Relaxed crystal structures

Cu2TiO4 (Imma), relaxed in r2SCAN+U:
{"group": "Imma", "cell": {"a": 5.891, "b": 5.93, "c": 8.431}, "sites": [["Cu", "4c", 0.25, 0.25, 0.25], ["Cu", "4e", 0, 0.25, 0.6345], ["Ti", "4a", 0, 0, 0], ["O", "8h", 0, 0.0204, 0.2326], ["O", "8i", 0.2225, 0.25, 0.0009]]}

Fe4Ti3O12 (C2/m), relaxed in r2SCAN+U:
{"group": "C2/m", "cell": {"a": 14.093, "b": 3.018, "c": 10.472, "beta": 107.03}, "sites": [["Fe", "4i", 0.2053, 0.5, 0.2063], ["Fe", "4i", 0.3526, 0.5, 0.5232], ["Ti", "2a", 0, 0, 0], ["Ti", "4i", 0.4312, 0, 0.2721], ["O", "4i", 0.209, 0.5, 0.3886], ["O", "4i", 0.3872, 0, 0.427], ["O", "4i", 0.4797, 0.5, 0.6666], ["O", "4i", 0.3371, 0.5, 0.1998], ["O", "4i", 0.1394, 0, 0.1214], ["O", "4i", 0.4688, 0, 0.0999]]}

Fe2TiO5 (C2/m), relaxed in r2SCAN+U:
{"group": "C2/m", "cell": {"a": 12.645, "b": 3.036, "c": 10.477, "beta": 92.34}, "sites": [["Fe", "4i", 0.0616, 0.5, 0.1613], ["Fe", "4i", 0.3228, 0.5, 0.1025], ["Ti", "4i", 0.2336, 0, 0.3754], ["O", "4i", 0.1664, 0.5, 0.0347], ["O", "4i", 0.2991, 0, 0.2152], ["O", "4i", 0.1384, 0.5, 0.318], ["O", "4i", 0.9792, 0, 0.1391], ["O", "4i", 0.1859, 0, 0.5564]]}

Fe8Ti3O18 (C2/m), relaxed in r2SCAN+U:
{"group": "C2/m", "cell": {"a": 12.621, "b": 3.039, "c": 19.391, "beta": 104.97}, "sites": [["Fe", "4i", 0.9037, 0, 0.2556], ["Fe", "4i", 0.1814, 0, 0.2896], ["Fe", "4i", 0.3588, 0.5, 0.4368], ["Fe", "4i", 0.0823, 0.5, 0.4022], ["Ti", "2a", 0, 0, 0], ["Ti", "4i", 0.0202, 0.5, 0.1367], ["O", "4i", 0.9299, 0.5, 0.0361], ["O", "4i", 0.0879, 0, 0.0999], ["O", "4i", 0.9395, 0, 0.1681], ["O", "4i", 0.1249, 0.5, 0.2265], ["O", "4i", 0.8236, 0.5, 0.2679], ["O", "4i", 0.0383, 0, 0.3266], ["O", "4i", 0.2243, 0.5, 0.3662], ["O", "4i", 0.4372, 0, 0.4203], ["O", "4i", 0.1375, 0, 0.4673]]}

Fe8Ti3O18 (Cm), relaxed in r2SCAN+U:
{"group": "Cm", "cell": {"a": 12.614, "b": 3.04, "c": 19.491, "beta": 104.84}, "sites": [["Fe", "2a", 0.9037, 0, 0.2536], ["Fe", "2a", 0.0971, 0, 0.7421], ["Fe", "2a", 0.5051, 0, 0.127], ["Fe", "2a", 0.8199, 0, 0.709], ["Fe", "2a", 0.8603, 0, 0.4357], ["Fe", "2a", 0.1427, 0, 0.5619], ["Fe", "2a", 0.5836, 0, 0.4025], ["Fe", "2a", 0.4188, 0, 0.5966], ["Ti", "2a", -0.0004, 0, -0.0018], ["Ti", "2a", 0.1777, 0, 0.2848], ["Ti", "2a", 0.4803, 0, 0.8618], ["O", "2a", 0.4213, 0, 0.0275], ["O", "2a", 0.5686, 0, 0.9597], ["O", "2a", 0.0821, 0, 0.0945], ["O", "2a", 0.9116, 0, 0.8945], ["O", "2a", 0.937, 0, 0.1698], ["O", "2a", 0.0614, 0, 0.8281], ["O", "2a", 0.6296, 0, 0.23], ["O", "2a", 0.3756, 0, 0.7691], ["O", "2a", 0.3213, 0, 0.2689], ["O", "2a", 0.6758, 0, 0.7273], ["O", "2a", 0.0421, 0, 0.3248], ["O", "2a", 0.963, 0, 0.6693], ["O", "2a", 0.7241, 0, 0.3629], ["O", "2a", 0.2769, 0, 0.6301], ["O", "2a", 0.4375, 0, 0.4173], ["O", "2a", 0.5625, 0, 0.5753], ["O", "2a", 0.1388, 0, 0.4652], ["O", "2a", 0.8631, 0, 0.5297]]}

Fe8Ti3O18 (C2/m), relaxed in HSE06:
{"group": "C2/m", "cell": {"a": 12.616, "b": 3.025, "c": 19.299, "beta": 104.87}, "sites": [["Fe", "4i", 0.9049, 0, 0.2555], ["Fe", "4i", 0.1825, 0, 0.2892], ["Fe", "4i", 0.3594, 0.5, 0.4365], ["Fe", "4i", 0.0825, 0.5, 0.4022], ["Ti", "2a", 0, 0, 0], ["Ti", "4i", 0.0216, 0.5, 0.1366], ["O", "4i", 0.9309, 0.5, 0.0365], ["O", "4i", 0.0883, 0, 0.0994], ["O", "4i", 0.9416, 0, 0.1683], ["O", "4i", 0.1263, 0.5, 0.2261], ["O", "4i", 0.8247, 0.5, 0.2674], ["O", "4i", 0.039, 0, 0.3264], ["O", "4i", 0.2249, 0.5, 0.3663], ["O", "4i", 0.4372, 0, 0.4199], ["O", "4i", 0.1363, 0, 0.4675]]}

Fe8Ti3O18 (P3), relaxed in r2SCAN+U:
{"group": "P3", "cell": {"a": 5.055, "c": 13.725}, "sites": [["Ti", "1a", 0, 0, 0.168], ["Fe", "1a", 0, 0, 0.6481], ["Fe", "1a", 0, 0, 0.8595], ["Ti", "1c", "2/3", "1/3", 0.475], ["Fe", "1c", "2/3", "1/3", 0.6917], ["Fe", "1c", "2/3", "1/3", 0.9802], ["Fe", "1c", "2/3", "1/3", 0.1867], ["Fe", "1b", "1/3", "2/3", 0.8152], ["Fe", "1b", "1/3", "2/3", 0.0276], ["Ti", "1b", "1/3", "2/3", 0.3223], ["Fe", "1b", "1/3", "2/3", 0.5265], ["O", "3d", 0.3122, -0.0179, 0.2442], ["O", "3d", 0.6949, 0, 0.7539], ["O", "3d", 0.9691, 0.3315, 0.5865], ["O", "3d", 0.3485, 0.318, 0.0865], ["O", "3d", 0.6368, 0.6657, 0.9206], ["O", "3d", 0.021, 0.6165, 0.4174]]}

Fe8Ti3O18 (C2/m), relaxed in r2SCAN+U:
{"group": "C2/m", "cell": {"a": 12.583, "b": 3.048, "c": 19.084, "beta": 105.38}, "sites": [["Fe", "4i", 0.3494, 0, 0.307], ["Fe", "4i", 0.0737, 0, 0.2742], ["Fe", "4i", 0.8885, 0.5, 0.1241], ["Fe", "4i", 0.1628, 0.5, 0.156], ["Ti", "2a", 0, 0, 0], ["Ti", "4i", 0.2346, 0.5, 0.4293], ["O", "4i", 0.2114, 0, 0.2348], ["O", "4i", 0.1265, 0.5, 0.3381], ["O", "4i", 0.3146, 0, 0.3966], ["O", "4i", 0.4258, 0.5, 0.2943], ["O", "4i", 0.171, 0, 0.4678], ["O", "4i", 0.0254, 0.5, 0.1963], ["O", "4i", 0.1081, 0, 0.0934], ["O", "4i", 0.9252, 0.5, 0.0343], ["O", "4i", 0.8106, 0, 0.1343]]}

Fe2Ti2O7 (C2/m), relaxed in r2SCAN+U:
{"group": "C2/m", "cell": {"a": 23.975, "b": 2.982, "c": 6.486, "beta": 97.03}, "sites": [["Fe", "4i", 0.1993, 0.5, 0.3531], ["Fe", "4i", 0.2025, 0, 0.8568], ["Ti", "4i", 0.0681, 0.5, 0.7832], ["Ti", "4i", 0.0683, 0, 0.2851], ["O", "4i", 0.2084, 0.5, 0.0586], ["O", "4i", 0.2279, 0.5, 0.6543], ["O", "4i", 0.1225, 0, 0.7976], ["O", "4i", 0.1497, 0, 0.3482], ["O", "4i", 0.071, 0.5, 0.0903], ["O", "4i", 0.0646, 0.5, 0.478], ["O", "4i", 0.0158, 0, 0.7672]]}

Fe2TiO5 (C2/m), relaxed in r2SCAN+U:
{"group": "C2/m", "cell": {"a": 12.642, "b": 3.031, "c": 21.321, "beta": 92.54}, "sites": [["Fe", "4i", 0.483, 0, 0.2849], ["Fe", "4i", 0.2208, 0, 0.3152], ["Fe", "4i", 0.1119, 0.5, 0.4445], ["Fe", "4i", 0.3725, 0.5, 0.4139], ["Ti", "4i", 0.2823, 0, 0.0576], ["Ti", "4i", 0.31, 0.5, 0.1806], ["O", "4i", 0.1855, 0.5, 0.0281], ["O", "4i", 0.3619, 0.5, 0.091], ["O", "4i", 0.2308, 0, 0.1465], ["O", "4i", 0.4069, 0, 0.2085], ["O", "4i", 0.2476, 0.5, 0.2592], ["O", "4i", 0.5691, 0.5, 0.2962], ["O", "4i", 0.3811, 0, 0.3474], ["O", "4i", 0.2137, 0.5, 0.3824], ["O", "4i", 0.0257, 0, 0.4299], ["O", "4i", 0.3473, 0, 0.4713]]}

Fe2Ti6O15 (Pmm2), relaxed in r2SCAN+U:
{"group": "Pmm2", "cell": {"a": 2.978, "b": 6.387, "c": 13.427}, "sites": [["Fe", "1a", 0, 0, 0], ["Fe", "1d", 0.5, 0.5, 0.0397], ["Ti", "1a", 0, 0, 0.5054], ["Ti", "1b", 0, 0.5, 0.2646], ["Ti", "1b", 0, 0.5, 0.7385], ["Ti", "1c", 0.5, 0, 0.2585], ["Ti", "1c", 0.5, 0, 0.7584], ["Ti", "1d", 0.5, 0.5, 0.5026], ["O", "1a", 0, 0, 0.1703], ["O", "1a", 0, 0, 0.3642], ["O", "1a", 0, 0, 0.6609], ["O", "1a", 0, 0, 0.8494], ["O", "1b", 0, 0.5, 0.1256], ["O", "1b", 0, 0.5, 0.4173], ["O", "1b", 0, 0.5, 0.6056], ["O", "2h", 0.5, 0.1985, 0.512], ["O", "2h", 0.5, 0.2171, 0.0009], ["O", "2h", 0.5, 0.3052, 0.2707], ["O", "2h", 0.5, 0.3123, 0.7641]]}

Fe2Ti8O19 (Amm2), relaxed in r2SCAN+U:
{"group": "Amm2", "cell": {"a": 2.98, "b": 6.385, "c": 33.478}, "sites": [["Fe", "2a", 0, 0, 0], ["Fe", "2b", 0.5, 0, 0.5168], ["Ti", "2b", 0.5, 0, 0.0996], ["Ti", "2a", 0, 0, 0.6085], ["Ti", "2a", 0, 0, 0.1962], ["Ti", "2b", 0.5, 0, 0.7055], ["Ti", "2a", 0, 0, 0.8038], ["Ti", "2b", 0.5, 0, 0.2953], ["Ti", "2a", 0, 0, 0.3911], ["Ti", "2b", 0.5, 0, 0.9028], ["O", "4e", 0.5, 0.2173, -0.0009], ["O", "4e", 0.5, 0.3025, 0.1074], ["O", "4e", 0.5, 0.1942, 0.2028], ["O", "4e", 0.5, 0.302, 0.3022], ["O", "4e", 0.5, 0.1888, 0.4018], ["O", "2a", 0, 0, 0.5509], ["O", "2a", 0, 0, 0.0644], ["O", "2a", 0, 0, 0.1416], ["O", "2a", 0, 0, 0.6675], ["O", "2a", 0, 0, 0.7437], ["O", "2a", 0, 0, 0.2619], ["O", "2a", 0, 0, 0.3381], ["O", "2a", 0, 0, 0.8618], ["O", "2a", 0, 0, 0.9376]]}

Fe2Ti8O19 (P-1), relaxed in r2SCAN+U:
{"group": "P-1", "cell": {"a": 5.503, "b": 7.133, "c": 16.355, "alpha": 91.67, "beta": 84.5, "gamma": 108.41}, "sites": [["Fe", "2i", 0.7208, 0.2068, 0.466], ["Fe", "2i", 0.7168, 0.7084, 0.4627], ["Ti", "2i", 0.1856, 0.1345, 0.0524], ["Ti", "2i", 0.5655, 0.4025, 0.1547], ["Ti", "2i", 0.9361, 0.673, 0.2599], ["Ti", "2i", 0.3171, 0.9548, 0.3625], ["Ti", "2i", 0.1876, 0.6354, 0.0524], ["Ti", "2i", 0.5629, 0.9027, 0.1554], ["Ti", "2i", 0.9405, 0.1769, 0.2593], ["Ti", "2i", 0.3137, 0.4563, 0.3607], ["O", "2i", 0.5468, 0.806, 0.0434], ["O", "2i", 0.9222, 0.0725, 0.1469], ["O", "2i", 0.3027, 0.338, 0.2514], ["O", "2i", 0.6766, 0.5944, 0.3526], ["O", "2i", 0.0679, 0.8431, 0.4573], ["O", "2i", 0.8293, 0.4647, 0.0604], ["O", "2i", 0.2051, 0.736, 0.1636], ["O", "2i", 0.5793, 1.0101, 0.269], ["O", "2i", 0.9546, 0.2787, 0.3694], ["O", "2i", 0.2975, 0.5372, 0.4774], ["O", "2i", 0.0742, 0.8573, 0.0193], ["O", "2i", 0.451, 0.127, 0.1229], ["O", "2i", 0.8327, 0.397, 0.224], ["O", "2i", 0.2119, 0.6669, 0.3257], ["O", "2i", 0.5676, 0.9165, 0.4341], ["O", "2i", 0.3012, 0.4118, 0.0844], ["O", "2i", 0.6749, 0.6812, 0.1885], ["O", "2i", 0.0445, 0.9483, 0.2945], ["O", "2i", 0.3926, 0.2146, 0.4109]]}

Fe2Ti8O19 (C2/m), relaxed in r2SCAN+U:
{"group": "C2/m", "cell": {"a": 62.869, "b": 2.972, "c": 6.496, "beta": 92.64}, "sites": [["Fe", "4i", 0.2309, 0.5, 0.3672], ["Fe", "4i", 0.232, 0, 0.8703], ["Ti", "4i", 0.181, 0.5, 0.8345], ["Ti", "4i", 0.1812, 0, 0.3368], ["Ti", "4i", 0.1294, 0.5, 0.3092], ["Ti", "4i", 0.1292, 0, 0.8096], ["Ti", "4i", 0.0775, 0.5, 0.785], ["Ti", "4i", 0.0777, 0, 0.2852], ["Ti", "4i", 0.026, 0.5, 0.2617], ["Ti", "4i", 0.0257, 0, 0.7616], ["O", "4i", 0.2342, 0.5, 0.0703], ["O", "4i", 0.2416, 0.5, 0.6605], ["O", "4i", 0.2016, 0, 0.8346], ["O", "4i", 0.212, 0, 0.3758], ["O", "4i", 0.182, 0.5, 0.1406], ["O", "4i", 0.1799, 0.5, 0.531], ["O", "4i", 0.161, 0, 0.8307], ["O", "4i", 0.1296, 0.5, 0.6142], ["O", "4i", 0.1291, 0.5, 0.0038], ["O", "4i", 0.1494, 0, 0.3148], ["O", "4i", 0.1091, 0, 0.301], ["O", "4i", 0.0777, 0.5, 0.0897], ["O", "4i", 0.0775, 0.5, 0.4802], ["O", "4i", 0.0978, 0, 0.7932], ["O", "4i", 0.0574, 0, 0.7763], ["O", "4i", 0.0259, 0.5, 0.5665], ["O", "4i", 0.0258, 0.5, 0.9567], ["O", "4i", 0.046, 0, 0.2704], ["O", "4i", 0.0057, 0, 0.2527]]}
